Relaxed crystal structures

AcMg2FeH8 (P-3m1), relaxed in r2SCAN:
{"group": "P-3m1", "cell": {"a": 4.458, "c": 6.699}, "sites": [["Ac", "1a", 0, 0, 0], ["Mg", "2d", "1/3", "2/3", 0.3885], ["Fe", "1b", 0, 0, 0.5], ["H", "2d", "1/3", "2/3", 0.0908], ["H", "6i", 0.1601, 0.8399, 0.6454]]}

SrMg2FeH8 (P-3m1), relaxed in r2SCAN:
{"group": "P-3m1", "cell": {"a": 4.468, "c": 6.54}, "sites": [["Sr", "1a", 0, 0, 0], ["Mg", "2d", "1/3", "2/3", 0.3792], ["Fe", "1b", 0, 0, 0.5], ["H", "2d", "1/3", "2/3", 0.0882], ["H", "6i", 0.1611, 0.8389, 0.643]]}

BaMg2FeH8 (P-3m1), relaxed in r2SCAN:
{"group": "P-3m1", "cell": {"a": 4.532, "c": 6.912}, "sites": [["Ba", "1a", 0, 0, 0], ["Mg", "2d", "1/3", "2/3", 0.389], ["Fe", "1b", 0, 0, 0.5], ["H", "2d", "1/3", "2/3", 0.1125], ["H", "6i", 0.1598, 0.8402, 0.6353]]}

CaMg2FeH8 (P-3m1), relaxed in r2SCAN:
{"group": "P-3m1", "cell": {"a": 4.429, "c": 6.169}, "sites": [["Ca", "1a", 0, 0, 0], ["Mg", "2d", "1/3", "2/3", 0.3696], ["Fe", "1b", 0, 0, 0.5], ["H", "2d", "1/3", "2/3", 0.0646], ["H", "6i", 0.1619, 0.8381, 0.6516]]}

BaFeBe2H8 (R-3m), relaxed in r2SCAN:
{"group": "R-3m", "cell": {"a": 5.405, "c": 17.888}, "sites": [["Ba", "3b", 0, 0, 0.5], ["Fe", "3a", 0, 0, 0], ["Be", "6c", 0, 0, 0.1068], ["H", "6c", 0, 0, 0.1839], ["H", "18h", 0.1336, 0.8664, 0.0579]]}

SrFeZn2H8 (P-3m1), relaxed in r2SCAN:
{"group": "P-3m1", "cell": {"a": 4.361, "c": 6.381}, "sites": [["Sr", "1a", 0, 0, 0], ["Zn", "2d", "1/3", "2/3", 0.3695], ["Fe", "1b", 0, 0, 0.5], ["H", "2d", "1/3", "2/3", 0.0989], ["H", "6i", 0.1614, 0.8386, 0.6483]]}

SrFeBe2H8 (P-3m1), relaxed in r2SCAN:
{"group": "P-3m1", "cell": {"a": 4.104, "c": 6.183}, "sites": [["Sr", "1a", 0, 0, 0], ["Be", "2d", "1/3", "2/3", 0.393], ["Fe", "1b", 0, 0, 0.5], ["H", "2d", "1/3", "2/3", 0.1402], ["H", "6i", 0.1721, 0.8279, 0.6452]]}
